Relaxed structures: Fm-3m NaBr(100) on F-43m ZnSe(100)

2 cells of NaBr(100) on 2 of ZnSe(100), with [010] along [001]; the film is strained by −4.2% and −4.2% in the plane and +1.7% along its normal. The learned potential PET-MAD placed the film on the substrate, for up to three pairs of terminations. DFT then relaxed up to 6 Å on each side of the interface, with the rest of the substrate held and the rest of the film rigid, and the same atoms of each slab alone.

The interface (14 Br, 14 Na, 14 Se and 14 Zn atoms), relaxed in r2SCAN+rVV10:
56
Lattice="3.9914 3.9914 0 -3.9914 3.9914 0 0 0 51.2" pbc="T T F"
Zn 1.99 2.002 6.567
Se -0.246 1.996 6.69
Se 0.238 5.988 6.686
Zn -0.005 3.993 8.153
Zn 3.988 3.991 8.153
Se -2 4.002 9.582
Se 1.991 3.98 9.581
Zn -1.996 1.996 10.993
Zn 1.996 1.996 10.993
Se 0 1.996 12.405
Se 0 5.987 12.405
Zn 0 0 13.816
Zn 0 3.991 13.816
Se -1.996 3.991 15.227
Se 1.996 3.991 15.227
Zn -1.996 1.996 16.638
Zn 1.996 1.996 16.638
Se 0 1.996 18.049
Se 0 5.987 18.049
Zn 0.004 3.991 19.449
Zn -3.984 3.991 19.464
Se -1.978 3.993 20.863
Se 1.991 3.993 20.858
Zn -1.988 1.993 22.28
Zn -1.988 5.993 22.28
Se 0.011 1.775 23.711
Se 0.011 6.212 23.71
Zn -0.025 3.993 24.26
Br -1.795 3.995 26.599
Br 1.897 3.996 26.624
Na 0.052 1.825 26.685
Na 0.052 6.167 26.683
Br 0.059 1.959 29.637
Na -1.887 3.998 29.626
Na 2.006 3.998 29.622
Br 0.059 6.037 29.636
Na 0.059 2.003 32.63
Br -1.937 3.999 32.63
Br 2.055 3.999 32.63
Na 0.059 5.995 32.63
Br 0.059 2.003 35.624
Na -1.937 3.999 35.624
Na 2.055 3.999 35.624
Br 0.059 5.995 35.624
Na 0.059 2.003 38.618
Br -1.937 3.999 38.618
Br 2.055 3.999 38.618
Na 0.059 5.995 38.618
Br 0.064 2.002 41.591
Na -1.93 4 41.634
Na 2.061 4 41.634
Br 0.064 5.994 41.591
Na 0.063 2.001 44.528
Na 0.063 5.992 44.528
Br -1.933 3.996 44.688
Br 2.059 3.996 44.688

The strained slab of Fm-3m NaBr(100) alone (14 Br and 14 Na atoms), relaxed in r2SCAN+rVV10:
28
Lattice="3.9914 3.9914 0 -3.9914 3.9914 0 0 0 32" pbc="T T F"
Br -1.926 4.002 6.939
Br 2.072 4.002 6.94
Na 0.072 2.009 7.106
Na 0.072 5.999 7.104
Br 0.068 2.008 10.036
Na -1.926 4.005 9.975
Na 2.06 4.005 9.975
Br 0.068 6 10.034
Na 0.066 2.01 13.004
Br -1.93 4.006 13.004
Br 2.062 4.006 13.004
Na 0.066 6.002 13.004
Br 0.066 2.01 15.998
Na -1.93 4.006 15.998
Na 2.062 4.006 15.998
Br 0.066 6.002 15.998
Na 0.066 2.01 18.991
Br -1.93 4.006 18.991
Br 2.062 4.006 18.991
Na 0.066 6.002 18.991
Br 0.071 2.009 21.964
Na -1.923 4.007 22.008
Na 2.068 4.007 22.008
Br 0.071 6.001 21.964
Na 0.07 2.008 24.901
Na 0.07 5.999 24.901
Br -1.926 4.003 25.061
Br 2.066 4.003 25.061

The interface (14 Br, 14 Na, 14 Se and 14 Zn atoms), relaxed in r2SCAN+rVV10:
56
Lattice="3.9914 3.9914 0 -3.9914 3.9914 0 0 0 56" pbc="T T F"
Se -0.01 1.993 7.409
Zn -0.003 0.492 9.134
Zn 0 3.499 9.131
Se -1.997 3.993 10.452
Se 1.991 3.994 10.455
Zn -1.974 5.989 11.882
Zn 1.976 5.99 11.884
Se 0 1.996 13.288
Se 0 5.987 13.288
Zn 0 0 14.7
Zn 0 3.991 14.7
Se -1.996 3.991 16.111
Se 1.996 3.991 16.111
Zn -1.996 1.996 17.522
Zn 1.996 1.996 17.522
Se 0 1.996 18.933
Se 0 5.987 18.933
Zn 0 0 20.344
Zn 0 3.991 20.344
Se 1.995 3.99 21.738
Se -1.996 3.973 21.762
Zn 1.994 2.008 23.138
Zn 1.994 5.948 23.175
Se 0.015 2.012 24.578
Se -0.018 6.003 24.577
Zn -3.498 4.031 25.902
Zn -0.501 4.032 25.903
Se -2 3.725 27.608
Br -0.004 2.773 30.535
Br -0.057 6.766 30.522
Na -2.026 4.758 30.605
Na 1.965 4.796 30.673
Na -0.029 2.763 33.542
Na -0.044 6.755 33.537
Br -2.032 4.752 33.572
Br 1.959 4.765 33.591
Br -0.038 2.762 36.563
Na -2.034 4.758 36.563
Na 1.957 4.758 36.563
Br -0.038 6.753 36.563
Na -0.038 2.762 39.557
Br -2.034 4.758 39.557
Br 1.957 4.758 39.557
Na -0.038 6.753 39.557
Br -0.038 2.762 42.551
Na -2.034 4.758 42.551
Na 1.957 4.758 42.551
Br -0.038 6.753 42.551
Br -2.029 4.756 45.524
Br 1.962 4.756 45.524
Na -0.032 2.763 45.567
Na -0.032 6.754 45.567
Na -2.03 4.755 48.46
Na 1.962 4.755 48.46
Br -0.034 2.759 48.621
Br -0.034 6.75 48.621
